Relaxed crystal structures

BaSrCu2 (P63mc), relaxed in r2SCAN:
{"group": "P6_3mc", "cell": {"a": 4.379, "c": 16.085}, "sites": [["Sr", "2b", "1/3", "2/3", 0.132], ["Ba", "2b", "1/3", "2/3", 0.3838], ["Cu", "2a", 0, 0, 0.2524], ["Cu", "2b", "1/3", "2/3", 0.7522]]}

SrCu3Te3 (R3m), relaxed in r2SCAN:
{"group": "R3m", "cell": {"a": 4.323, "c": 32.885}, "sites": [["Sr", "3a", 0, 0, 0], ["Cu", "3a", 0, 0, 0.4233], ["Cu", "3a", 0, 0, 0.8145], ["Cu", "3a", 0, 0, 0.5829], ["Te", "3a", 0, 0, 0.7324], ["Te", "3a", 0, 0, 0.5036], ["Te", "3a", 0, 0, 0.2697]]}

SrCu2Au3 (P6/mmm), relaxed in PBEsol:
{"group": "P6/mmm", "cell": {"a": 5.586, "c": 4.122}, "sites": [["Sr", "1a", 0, 0, 0], ["Cu", "2c", "1/3", "2/3", 0], ["Au", "3g", 0.5, 0, 0.5]]}

SrCu4Se4 (R-3m), relaxed in r2SCAN:
{"group": "R-3m", "cell": {"a": 4.003, "c": 43.026}, "sites": [["Sr", "3a", 0, 0, 0], ["Cu", "6c", 0, 0, 0.3999], ["Cu", "6c", 0, 0, 0.2251], ["Se", "6c", 0, 0, 0.2875], ["Se", "6c", 0, 0, 0.4554]]}

SrCu4Se4 (P-3m1), relaxed in r2SCAN:
{"group": "P-3m1", "cell": {"a": 4.073, "c": 12.574}, "sites": [["Sr", "1a", 0, 0, 0], ["Cu", "2d", "2/3", "1/3", 0.2108], ["Cu", "2d", "1/3", "2/3", 0.3532], ["Se", "2d", "1/3", "2/3", 0.1552], ["Se", "2c", 0, 0, 0.4017]]}

SrCuPb (P63/mmc), relaxed in PBEsol:
{"group": "P6_3/mmc", "cell": {"a": 4.604, "c": 8.701}, "sites": [["Sr", "2a", 0, 0, 0], ["Cu", "2c", "1/3", "2/3", 0.25], ["Pb", "2d", "1/3", "2/3", 0.75]]}

SrCu4Sb2 (R-3m), relaxed in r2SCAN:
{"group": "R-3m", "cell": {"a": 4.345, "c": 24.925}, "sites": [["Sr", "3a", 0, 0, 0], ["Cu", "6c", 0, 0, 0.1413], ["Cu", "6c", 0, 0, 0.4478], ["Sb", "6c", 0, 0, 0.2468]]}

SrCuH (Cmcm), relaxed in r2SCAN:
{"group": "Cmcm", "cell": {"a": 4.122, "b": 13.2, "c": 4.36}, "sites": [["Sr", "4c", 0, 0.1499, 0.25], ["Cu", "4c", 0, 0.4696, 0.25], ["H", "4c", 0, 0.754, 0.25]]}

SrCuH (R-3m), relaxed in r2SCAN:
{"group": "R-3m", "cell": {"a": 4.275, "c": 22.021}, "sites": [["Sr", "6c", 0, 0, 0.0919], ["Cu", "6c", 0, 0, 0.332], ["H", "6c", 0, 0, 0.2094]]}
